Relaxed point defects in AgBi5S8 (F-43m)

Each is one defect in a periodic cell, named by the atoms that it adds and removes. Nearby atoms may have rearranged, and its site needn't be the most stable one. Unless it was free, the lattice is the bulk crystal's, which may come from another functional.

S in place of one Ag atom (Ag3Bi20S33, charge +2, atomic moments summing to 0.7 μB), relaxed in r2SCAN+rVV10:
56
Lattice="0 11.561 0 -11.561 0 0 0 0 11.561" pbc="T T T"
S -10.923 0.642 1.299
S -6.962 1.453 1.319
S -4.214 4.182 1.303
S -10.111 4.599 1.323
S -7.382 7.349 1.297
Bi -4.378 1.459 1.407
Bi -1.491 4.244 1.449
S -1.459 6.865 1.383
Bi -10.106 7.183 1.403
Bi -7.316 10.073 1.44
S -4.696 10.104 1.382
S -1.299 1.029 1.66
S -10.531 10.265 1.655
Bi -2.784 8.778 2.795
Bi -8.715 2.846 2.852
Bi -4.252 4.291 4.169
S -7.195 4.367 4.227
Bi -7.27 7.311 4.161
S -4.306 7.255 4.188
S -4.267 1.532 4.255
S -1.524 4.227 4.288
S -10.028 7.294 4.253
S -7.332 10.038 4.28
Bi -1.516 1.47 4.55
Bi -10.088 10.044 4.545
S -10.182 1.379 4.563
S -1.409 10.148 4.665
Ag -0.014 5.838 5.699
Ag -5.724 11.542 5.698
S -4.468 4.44 6.908
S -7.125 7.101 6.902
Bi -7.26 4.306 7.109
Bi -4.303 7.261 7.102
S -7.272 1.486 7.207
S -10.081 4.282 7.211
S -1.383 1.366 7.289
S -1.507 7.266 7.287
S -4.287 10.057 7.286
S -10.184 10.169 7.285
Bi -10.017 1.537 7.353
Bi -1.553 10.001 7.436
Bi -2.945 2.965 8.692
Bi -8.593 8.609 8.697
Bi -7.18 1.599 9.919
Bi -9.964 4.371 9.921
S -7.184 4.38 9.862
S -4.402 7.165 9.87
Bi -1.623 7.177 10.028
Bi -4.377 9.941 10.027
S -9.889 1.662 10.089
S -4.272 1.232 10.172
S -1.222 4.237 10.231
S -10.335 7.278 10.17
S -1.69 9.864 10.237
S -7.314 10.342 10.222
Ag -5.776 5.785 11.549

S in place of one Bi atom (Ag4Bi19S33, charge +1), relaxed in r2SCAN+rVV10:
56
Lattice="0 11.561 0 -11.561 0 0 0 0 11.561" pbc="T T T"
S -7.314 1.294 1.307
S -4.452 10.228 1.349
S -1.315 7.08 1.395
S -10.085 9.895 1.409
Bi -4.411 1.483 1.476
S -1.635 1.463 1.482
Bi -1.61 4.248 1.531
S -4.271 4.302 1.489
Bi -10.001 7.261 1.514
Bi -7.256 10.091 1.471
S -7.251 7.254 1.556
S -10.092 4.013 1.706
S -8.907 2.887 2.856
Bi -2.863 8.679 2.871
S -10.005 1.705 4.037
S -7.272 10.101 4.227
S -4.255 1.493 4.307
Bi -1.589 1.52 4.266
Bi -4.402 4.324 4.31
S -1.6 4.293 4.308
Bi -7.217 7.241 4.316
Bi -10.011 10.078 4.254
S -4.39 7.152 4.433
S -10.055 7.424 4.372
S -1.345 10.213 4.426
S -7.251 4.486 4.499
Ag -5.786 0.002 5.779
Ag -0.036 5.847 5.758
S -10.161 10.312 7.031
S -1.335 1.365 7.12
S -4.433 4.442 7.126
Bi -10.004 1.53 7.248
Bi -7.238 4.316 7.247
S -7.101 7.197 7.213
S -7.264 1.553 7.253
Bi -4.256 7.301 7.295
S -1.475 7.299 7.319
S -4.244 10.077 7.275
Bi -1.477 10.085 7.261
S -10.071 4.371 7.429
Bi -2.868 2.899 8.67
Bi -8.713 8.678 8.663
S -10.066 1.414 9.902
S -1.482 10.023 10.05
Bi -7.231 1.473 10.1
S -7.257 4.224 10.102
Bi -10.003 4.272 10.066
Bi -1.466 7.247 10.096
S -4.245 7.264 10.085
S -7.11 10.129 10.149
Bi -4.263 10.053 10.053
S -4.408 1.356 10.216
S -1.324 4.384 10.252
S -10.132 7.051 10.294
Ag -0.041 0.026 11.487
Ag -5.805 5.815 11.533

Ag in place of one S atom (Ag5Bi20S31, charge +1), loosely relaxed in r2SCAN+rVV10:
56
Lattice="0 11.561 0 -11.561 0 0 0 0 11.561" pbc="T T T"
Ag -11.536 0.025 0.014
S -7.244 1.56 1.413
S -10.002 4.318 1.415
S -4.141 4.341 1.415
S -1.268 7.021 1.402
S -7.221 7.421 1.415
S -4.54 10.294 1.402
Bi -4.299 1.543 1.49
Bi -10.02 7.263 1.491
S -1.54 1.427 1.558
Bi -1.347 4.225 1.584
S -10.134 10.022 1.557
Bi -7.336 10.215 1.583
Ag -6.467 5.096 2.453
Bi -2.888 8.674 2.809
Bi -8.424 3.137 3.105
Bi -1.499 1.403 4.322
S -4.378 1.524 4.259
Bi -4.267 4.27 4.325
S -10.038 7.184 4.26
Bi -7.292 7.295 4.325
Bi -10.158 10.063 4.322
S -10.292 1.27 4.4
S -1.522 4.214 4.367
S -4.379 7.184 4.376
S -7.348 10.04 4.366
S -1.449 10.112 4.512
Ag -5.772 -0.001 5.779
Ag -0.002 5.79 5.778
S -4.531 4.377 7.093
S -7.185 7.032 7.093
S -1.435 1.275 7.207
Bi -10.14 1.422 7.225
Bi -7.32 4.244 7.201
S -10.286 10.127 7.207
S -7.346 1.439 7.295
S -10.124 4.216 7.296
S -1.53 7.232 7.319
Bi -4.286 7.276 7.253
S -4.329 10.032 7.319
Bi -1.547 10.014 7.354
Bi -2.869 2.94 8.681
Bi -8.623 8.693 8.682
S -7.227 4.335 9.808
Bi -7.302 1.468 10.029
Bi -10.093 4.258 10.031
S -4.245 7.318 10.026
S -4.386 1.39 10.149
S -10.06 1.5 10.066
Bi -1.457 7.258 10.106
S -1.53 10.031 10.131
Bi -4.303 10.106 10.106
S -10.173 7.174 10.151
S -1.274 4.379 10.333
S -7.181 10.288 10.332
Ag -5.748 5.814 11.324

Ag in place of one S atom (Ag5Bi20S31, charge +3), relaxed in r2SCAN+rVV10:
56
Lattice="0 11.561 0 -11.561 0 0 0 0 11.561" pbc="T T T"
Ag -0.002 11.559 0.051
Ag -5.073 6.491 0.908
S -7.35 1.51 1.442
S -10.051 4.211 1.442
S -1.64 1.477 1.489
Bi -4.355 1.57 1.523
S -1.161 7.078 1.482
Bi -9.993 7.206 1.525
S -10.084 9.922 1.489
S -4.484 10.401 1.483
Bi -1.396 4.243 1.662
Bi -7.318 10.165 1.663
S -4.115 4.397 1.758
S -7.166 7.446 1.761
Bi -2.967 8.595 2.806
Bi -8.558 3.002 3.1
S -10.196 1.366 4.227
Bi -1.577 1.345 4.259
S -4.324 1.493 4.315
S -10.069 7.239 4.317
Bi -10.217 9.985 4.259
S -1.505 10.057 4.39
Bi -4.186 4.266 4.486
Bi -7.297 7.376 4.489
S -1.608 4.173 4.55
S -4.38 7.183 4.617
S -7.39 9.954 4.551
Ag -0.003 5.846 5.856
Ag -5.714 11.559 5.856
S -1.474 1.206 7.086
S -10.356 10.087 7.085
Bi -10.231 1.331 7.196
Bi -7.482 4.08 7.2
S -7.402 1.334 7.315
S -10.228 4.16 7.316
Bi -4.245 7.317 7.318
Bi -1.556 10.006 7.343
S -4.592 4.359 7.38
S -7.204 6.972 7.383
S -1.537 7.188 7.407
S -4.374 10.025 7.407
Bi -2.868 2.892 8.719
Bi -8.672 8.695 8.722
S -7.443 4.117 9.781
Ag -5.761 5.81 9.789
Bi -7.406 1.309 10.042
S -10.178 1.382 9.96
Bi -10.251 4.155 10.042
S -1.476 10.084 10.078
S -4.52 1.495 10.193
S -10.067 7.039 10.194
Bi -1.344 7.305 10.167
Bi -4.256 10.217 10.167
S -4.109 7.453 10.355
S -1.449 4.448 10.455
S -7.112 10.111 10.456

Ag in place of one S atom (Ag5Bi20S31, charge -1), relaxed in r2SCAN+rVV10:
56
Lattice="0 11.561 0 -11.561 0 0 0 0 11.561" pbc="T T T"
Ag -11.499 0.06 0.075
S -6.974 1.413 1.312
S -10.147 4.586 1.31
S -4.236 4.344 1.441
S -1.283 7.133 1.371
S -7.217 7.324 1.441
S -4.427 10.277 1.371
Bi -4.235 1.585 1.517
Bi -9.975 7.324 1.515
S -1.395 1.529 1.635
Bi -1.413 4.309 1.562
Bi -7.25 10.147 1.562
S -10.03 10.164 1.636
Bi -9.14 2.422 2.533
Bi -2.844 8.716 2.861
Ag -7.423 4.135 3.964
Bi -4.467 4.388 4.239
Bi -7.171 7.093 4.238
S -4.407 1.595 4.259
S -1.512 4.241 4.341
S -9.965 7.153 4.257
S -7.318 10.045 4.341
Bi -1.533 1.525 4.385
S -4.358 7.202 4.423
Bi -10.035 10.026 4.386
S -1.395 10.163 4.527
S -10.333 1.226 4.672
Ag -5.81 0.017 5.717
Ag -11.539 5.748 5.718
Bi -7.325 4.233 7.016
S -4.553 4.397 7.028
S -7.165 7.006 7.027
S -1.419 1.304 7.282
S -7.334 1.457 7.255
S -10.101 4.224 7.255
S -1.521 7.243 7.299
Bi -4.305 7.256 7.287
S -4.315 10.04 7.3
Bi -1.536 10.023 7.323
S -10.256 10.14 7.282
Bi -10.091 1.467 7.392
Bi -2.874 3.007 8.66
Bi -8.553 8.686 8.66
S -7.205 4.354 9.849
Bi -7.196 1.563 10.054
Bi -9.995 4.364 10.054
S -4.259 7.301 10.075
Bi -1.461 7.285 10.098
Bi -4.275 10.099 10.099
S -1.496 10.064 10.13
S -4.301 1.401 10.154
S -10.159 7.26 10.153
S -9.953 1.607 10.255
S -1.267 4.42 10.296
S -7.14 10.293 10.297
Ag -5.807 5.753 11.489

Ag in place of one S atom (Ag5Bi20S31, charge -3, atomic moments summing to 1.3 μB), relaxed in r2SCAN+rVV10:
56
Lattice="0 11.561 0 -11.561 0 0 0 0 11.561" pbc="T T T"
Ag -11.281 0.272 0.217
S -7.39 1.037 1.308
S -1.74 1.467 1.32
S -10.07 9.788 1.271
S -10.458 4.151 1.434
Bi -1.831 9.725 1.443
Bi -7.318 9.757 1.435
Bi -1.785 4.244 1.524
S -1.414 7.045 1.491
S -4.484 10.159 1.455
Bi -4.534 1.389 1.574
Bi -10.154 7 1.645
S -4.516 4.268 1.663
S -7.313 7.002 1.694
Bi -8.462 3.034 2.744
Bi -1.536 1.402 4.197
S -10.031 1.56 4.15
S -1.58 4.339 4.249
Bi -10.126 10.087 4.152
S -7.227 10.058 4.157
S -1.314 10.242 4.207
S -4.223 1.448 4.36
S -10.101 7.396 4.436
Bi -4.327 4.465 4.457
S -4.395 7.181 4.45
Bi -7.144 7.305 4.477
S -7.211 4.471 4.756
Ag -0.127 5.861 5.766
Ag -5.712 11.446 5.773
S -1.189 1.431 6.918
S -10.048 10.426 6.854
Bi -9.935 1.652 7
Bi -4.193 7.392 7.246
S -7.157 1.607 7.263
S -4.359 4.498 7.343
Bi -1.299 10.177 7.343
S -10.017 4.449 7.367
S -7.122 7.284 7.382
S -1.438 7.34 7.402
S -4.16 10.144 7.362
Bi -7.213 4.442 7.506
Bi -2.901 2.647 8.653
Bi -9.091 8.663 8.683
S -10.173 1.317 9.779
Bi -7.387 1.316 9.999
S -7.281 9.985 10.042
Bi -10.182 4.139 10.092
S -1.526 4.293 10.143
S -4.245 7.299 10.137
Bi -1.469 7.274 10.212
Bi -4.243 10.081 10.161
Ag -1.289 10.179 10.154
S -4.613 1.377 10.313
S -7.42 4.095 10.321
S -10.152 6.86 10.421
Ag -5.76 5.817 11.522

Ag in place of one S atom (Ag5Bi20S31, charge +2, atomic moments summing to 0.5 μB), loosely relaxed in r2SCAN+rVV10:
56
Lattice="0 11.561 0 -11.561 0 0 0 0 11.561" pbc="T T T"
Ag -0.006 11.555 0.064
Ag -5.11 6.452 0.867
S -7.294 1.532 1.436
S -10.029 4.268 1.437
S -1.594 1.496 1.527
Bi -4.341 1.562 1.545
S -1.178 7.105 1.469
Bi -10 7.22 1.545
S -10.065 9.967 1.527
S -4.457 10.384 1.468
Bi -1.398 4.261 1.694
S -4.124 4.384 1.74
S -7.178 7.437 1.74
Bi -7.3 10.163 1.695
Bi -2.953 8.61 2.839
Bi -8.51 3.052 3.137
S -10.21 1.352 4.285
Bi -1.563 1.381 4.304
S -4.353 1.488 4.318
S -10.074 7.209 4.319
Bi -10.181 9.999 4.304
S -1.502 10.06 4.423
S -1.645 4.165 4.529
Bi -4.345 4.274 4.463
Bi -7.288 7.218 4.464
S -7.397 9.917 4.529
S -4.405 7.158 4.605
Ag -0.032 5.798 5.82
Ag -5.763 11.53 5.82
S -1.469 1.213 7.136
Bi -7.469 4.092 7.116
S -10.349 10.093 7.135
Bi -10.212 1.349 7.201
S -7.4 1.342 7.294
S -10.22 4.161 7.295
Bi -4.247 7.314 7.298
Bi -1.55 10.012 7.34
S -4.616 4.371 7.355
S -7.191 6.946 7.356
S -1.532 7.196 7.386
S -4.365 10.029 7.386
Bi -2.868 2.916 8.721
Bi -8.646 8.694 8.721
Ag -5.768 5.805 9.741
S -7.448 4.114 9.78
Bi -7.388 1.33 10.044
S -10.157 1.404 10.007
Bi -10.231 4.172 10.044
S -1.489 10.072 10.085
S -4.488 1.488 10.195
S -10.074 7.073 10.196
Bi -1.346 7.289 10.157
Bi -4.271 10.216 10.156
S -4.121 7.442 10.337
S -1.443 4.441 10.46
S -7.119 10.119 10.461

Ag in place of one S atom (Ag5Bi20S31, charge -2, atomic moments summing to 0.6 μB), loosely relaxed in r2SCAN+rVV10:
56
Lattice="0 11.561 0 -11.561 0 0 0 0 11.561" pbc="T T T"
Ag -11.327 0.232 0.136
Ag -5.783 5.778 0.053
S -7.194 1.236 1.36
S -10.314 4.362 1.385
S -1.378 7.115 1.386
S -4.447 10.18 1.381
Bi -4.374 1.435 1.51
S -1.565 1.525 1.482
Bi -10.12 7.187 1.528
Bi -1.767 9.794 1.467
S -10.037 9.992 1.484
S -4.357 4.279 1.565
Bi -1.606 4.319 1.607
S -7.278 7.197 1.577
Bi -7.242 9.951 1.603
Bi -8.64 2.908 2.883
S -4.287 1.438 4.269
Bi -1.537 1.377 4.311
S -1.56 4.31 4.323
Bi -4.309 4.407 4.34
S -10.122 7.287 4.286
Bi -10.191 10.038 4.314
S -7.258 10.012 4.317
S -1.334 10.235 4.276
S -10.162 1.416 4.406
S -4.392 7.169 4.372
Bi -7.154 7.26 4.351
S -7.177 4.4 4.538
Ag -0.041 5.831 5.755
Ag -5.734 11.522 5.751
S -1.398 1.276 7.119
Bi -4.32 7.228 7.099
S -10.299 10.187 7.119
Bi -10.097 1.475 7.239
S -4.487 4.35 7.193
S -7.192 7.072 7.209
S -7.312 1.454 7.281
S -10.106 4.266 7.299
Bi -7.297 4.265 7.329
S -1.568 7.189 7.321
S -4.384 9.979 7.312
Bi -1.582 9.991 7.329
Bi -2.839 2.863 8.703
Bi -8.71 8.722 8.692
S -10.028 1.534 10.039
Bi -7.236 1.462 10.061
Bi -10.085 4.327 10.074
S -7.289 4.255 10.119
S -4.346 7.2 10.083
Bi -1.628 7.262 10.099
Bi -4.299 9.918 10.089
S -4.403 1.31 10.164
S -10.233 7.159 10.185
Ag -1.366 10.205 10.152
S -1.349 4.453 10.273
S -7.122 10.191 10.264

Ag in place of one Bi atom (Ag5Bi19S32, charge -2), relaxed in r2SCAN+rVV10:
56
Lattice="0 11.561 0 -11.561 0 0 0 0 11.561" pbc="T T T"
Ag -11.513 0.05 0.016
Ag -5.788 5.774 0.006
S -7.189 1.417 1.408
S -10.147 4.374 1.407
S -1.339 7.092 1.36
S -4.47 10.224 1.358
Bi -4.394 1.54 1.515
S -1.507 1.486 1.518
Bi -1.368 4.24 1.541
S -4.258 4.288 1.492
Bi -10.023 7.171 1.514
S -7.278 7.306 1.49
S -10.076 10.056 1.518
Bi -7.32 10.196 1.541
Ag -8.681 2.888 2.889
Bi -2.879 8.684 2.861
Bi -4.393 4.267 4.241
Bi -7.295 7.167 4.239
S -4.287 1.511 4.272
Bi -1.383 1.516 4.263
S -1.508 4.261 4.297
S -10.051 7.274 4.271
S -7.298 10.054 4.297
Bi -10.041 10.179 4.264
S -10.143 1.417 4.366
S -7.192 4.371 4.364
S -4.393 7.167 4.409
S -1.372 10.186 4.469
Ag -5.799 0.049 5.733
Ag -11.515 5.763 5.733
Bi -7.321 4.241 7.145
S -4.473 4.42 7.115
S -7.144 7.09 7.113
S -1.372 1.313 7.152
Bi -10.042 1.517 7.162
S -10.244 10.184 7.153
S -7.298 1.487 7.287
S -10.077 4.261 7.286
Bi -4.298 7.265 7.26
S -1.506 7.255 7.285
S -4.304 10.058 7.283
Bi -1.506 10.054 7.286
Bi -2.877 2.922 8.656
Bi -8.639 8.682 8.66
S -7.274 4.294 10.036
S -10.05 1.512 10.068
S -4.286 7.28 10.066
Bi -1.481 7.266 10.079
Bi -4.295 10.085 10.077
S -1.503 10.058 10.087
S -4.39 1.379 10.177
Bi -7.294 1.542 10.174
Bi -10.023 4.268 10.173
S -10.189 7.169 10.177
S -1.339 4.419 10.255
S -7.141 10.226 10.253

Ag in place of one Bi atom (Ag5Bi19S32, charge -1, atomic moments summing to 0.7 μB), relaxed in r2SCAN+rVV10:
56
Lattice="0 11.561 0 -11.561 0 0 0 0 11.561" pbc="T T T"
Ag -11.507 0.055 0.017
Ag -5.785 5.777 0.004
S -7.199 1.429 1.418
S -10.132 4.363 1.417
S -1.334 7.082 1.37
S -4.48 10.229 1.369
Bi -4.379 1.541 1.506
S -1.513 1.48 1.512
Bi -1.365 4.238 1.545
S -4.255 4.296 1.488
Bi -10.022 7.183 1.505
S -7.267 7.308 1.486
S -10.081 10.05 1.512
Bi -7.323 10.196 1.545
Ag -8.689 2.874 2.898
Bi -2.874 8.689 2.856
Bi -4.385 4.274 4.241
Bi -7.288 7.176 4.239
S -4.297 1.523 4.264
Bi -1.392 1.512 4.268
S -1.523 4.27 4.312
S -7.21 4.352 4.349
S -10.039 7.266 4.264
S -7.291 10.04 4.312
Bi -10.048 10.17 4.268
S -10.15 1.412 4.371
S -4.387 7.174 4.399
S -1.372 10.188 4.468
Ag -5.799 0.054 5.726
Ag -11.509 5.764 5.726
Bi -7.326 4.238 7.145
S -4.488 4.407 7.111
S -7.157 7.076 7.108
S -1.368 1.315 7.152
Bi -10.049 1.512 7.172
S -10.244 10.192 7.152
S -7.289 1.476 7.293
S -10.087 4.271 7.291
S -1.511 7.249 7.287
Bi -4.297 7.267 7.259
Bi -1.512 10.048 7.294
S -4.311 10.053 7.286
Bi -2.871 2.925 8.655
Bi -8.636 8.69 8.658
S -7.261 4.305 10.027
S -10.044 1.518 10.071
S -4.286 7.28 10.061
Bi -1.481 7.269 10.076
Bi -4.293 10.084 10.075
S -1.507 10.055 10.091
S -4.389 1.386 10.169
Bi -7.289 1.545 10.166
Bi -10.019 4.273 10.165
S -10.18 7.172 10.169
S -1.327 4.41 10.267
S -7.151 10.238 10.266

Bi in place of one S atom (Ag4Bi21S31, charge -1), loosely relaxed in r2SCAN+rVV10:
56
Lattice="0 11.561 0 -11.561 0 0 0 0 11.561" pbc="T T T"
Ag -11.148 0.415 0.412
S -1.321 7.102 1.307
S -4.456 10.238 1.317
S -7.135 1.33 1.354
S -10.231 4.424 1.351
Bi -4.326 1.51 1.484
S -4.3 4.292 1.495
Bi -1.527 4.295 1.495
Bi -10.051 7.234 1.479
S -7.267 7.262 1.496
S -10.01 10.037 1.549
Bi -7.267 10.034 1.497
S -1.523 1.551 1.552
Bi -2.891 8.665 2.786
Bi -8.654 2.907 2.885
S -1.34 10.224 4.198
S -4.295 1.502 4.276
Bi -1.516 1.486 4.288
Bi -4.283 4.32 4.3
S -1.524 4.28 4.296
S -10.064 7.266 4.272
Bi -7.247 7.279 4.299
Bi -10.079 10.044 4.285
S -7.286 10.038 4.298
S -10.19 1.37 4.407
S -7.144 4.418 4.443
S -4.424 7.144 4.403
Ag -5.771 0.011 5.758
Ag -11.55 5.793 5.76
S -1.342 1.299 7.116
S -4.471 4.42 7.113
S -7.148 7.093 7.114
S -10.266 10.216 7.111
Bi -10.071 1.489 7.222
S -1.539 7.234 7.228
S -4.331 10.03 7.236
Bi -1.536 10.029 7.246
S -7.287 1.488 7.271
S -10.075 4.271 7.269
Bi -7.266 4.296 7.28
Bi -4.304 7.264 7.253
Bi -2.889 2.827 8.65
Bi -8.732 8.678 8.651
S -10.024 1.533 10.038
Bi -7.269 1.483 10.037
Bi -10.079 4.287 10.034
S -7.287 4.276 10.049
S -4.3 7.261 10.03
Bi -1.495 7.262 10.019
Bi -4.294 10.066 10.027
S -4.435 1.358 10.201
S -10.201 7.122 10.194
S -1.333 4.162 10.266
S -7.391 10.23 10.27
Bi -1.272 10.283 10.255
Ag -5.765 5.797 11.503

Bi in place of one Ag atom (Ag3Bi21S32, charge +2), loosely relaxed in r2SCAN+rVV10:
56
Lattice="0 11.561 0 -11.561 0 0 0 0 11.561" pbc="T T T"
Bi -0.016 11.549 0.009
S -7.13 1.324 1.344
S -10.237 4.429 1.35
S -1.34 7.154 1.331
S -4.405 10.222 1.337
Bi -4.375 1.538 1.525
S -1.53 1.577 1.536
S -4.301 4.301 1.518
Bi -1.537 4.404 1.538
Bi -10.026 7.183 1.516
S -7.262 7.26 1.517
S -9.986 10.033 1.514
Bi -7.154 10.027 1.528
Bi -8.647 2.912 2.894
Bi -2.907 8.653 2.9
S -4.3 1.506 4.301
Bi -4.303 4.302 4.301
S -1.523 4.302 4.304
S -10.063 7.267 4.293
Bi -7.267 7.266 4.297
S -7.264 10.046 4.295
S -10.202 1.366 4.409
Bi -1.525 1.539 4.379
S -4.431 7.137 4.43
Bi -10.027 10.043 4.367
S -1.345 10.222 4.402
S -7.147 4.422 4.456
Ag -5.773 0.004 5.772
Ag -11.552 5.789 5.77
S -1.348 1.318 7.134
S -4.458 4.421 7.139
S -7.151 7.112 7.141
Bi -1.533 10.022 7.15
S -10.234 10.204 7.115
Bi -10.039 1.516 7.175
S -7.273 1.504 7.271
S -10.063 4.281 7.275
Bi -7.282 4.281 7.28
Bi -4.304 7.262 7.263
S -1.525 7.255 7.256
S -4.298 10.043 7.26
Bi -2.895 2.912 8.644
Bi -8.652 8.667 8.65
S -10.028 1.513 10.036
Bi -7.169 1.518 10.037
Bi -10.039 4.377 10.04
Bi -1.52 7.177 10.02
Bi -4.368 10.04 10.023
S -1.518 10.021 9.979
S -7.275 4.283 10.061
S -4.295 7.264 10.061
S -4.399 1.364 10.204
S -1.351 4.419 10.242
S -10.197 7.141 10.196
S -7.119 10.207 10.233
Ag -5.773 5.788 11.553

Bi in place of one Ag atom (Ag3Bi21S32, charge +1, atomic moments summing to 0.7 μB), relaxed in r2SCAN+rVV10:
56
Lattice="0 11.561 0 -11.561 0 0 0 0 11.561" pbc="T T T"
Bi -0.391 11.171 0.391
S -1.284 7.287 1.282
S -4.272 10.277 1.284
S -7.133 1.281 1.355
S -10.279 4.425 1.363
Bi -4.357 1.599 1.509
S -4.324 4.352 1.542
Bi -1.545 4.502 1.547
Bi -9.963 7.201 1.507
S -7.21 7.237 1.541
S -9.827 10.004 1.54
Bi -7.057 10.017 1.538
S -1.555 1.734 1.551
Bi -8.664 2.893 2.872
Bi -2.876 8.684 2.868
S -4.285 1.501 4.281
Bi -4.331 4.317 4.328
S -1.546 4.346 4.327
Bi -7.247 7.236 4.325
S -10.062 7.278 4.279
Bi -9.967 10.05 4.348
S -7.216 10.021 4.319
S -1.292 10.27 4.27
S -10.189 1.375 4.378
Bi -1.514 1.595 4.354
S -7.17 4.397 4.482
S -4.449 7.115 4.453
Ag -5.762 0.03 5.76
Ag -11.529 5.798 5.761
S -1.365 1.277 7.127
Bi -1.54 10.014 7.055
S -10.275 10.189 7.118
S -4.487 4.396 7.165
S -7.172 7.085 7.165
Bi -4.328 7.236 7.248
S -1.546 7.234 7.21
S -4.32 10.019 7.211
Bi -10.051 1.505 7.264
S -7.284 1.484 7.277
S -10.085 4.272 7.284
Bi -7.302 4.265 7.296
Bi -2.871 2.9 8.659
Bi -8.665 8.688 8.667
S -1.538 10.01 9.826
S -10.021 1.527 10.023
Bi -7.264 1.509 10.045
Bi -1.507 7.204 9.964
Bi -4.346 10.055 9.964
Bi -10.053 4.287 10.051
S -7.287 4.276 10.08
S -4.278 7.285 10.066
S -4.372 1.382 10.185
S -10.182 7.172 10.185
S -1.369 4.429 10.284
S -7.118 10.194 10.276
Ag -5.762 5.799 11.523
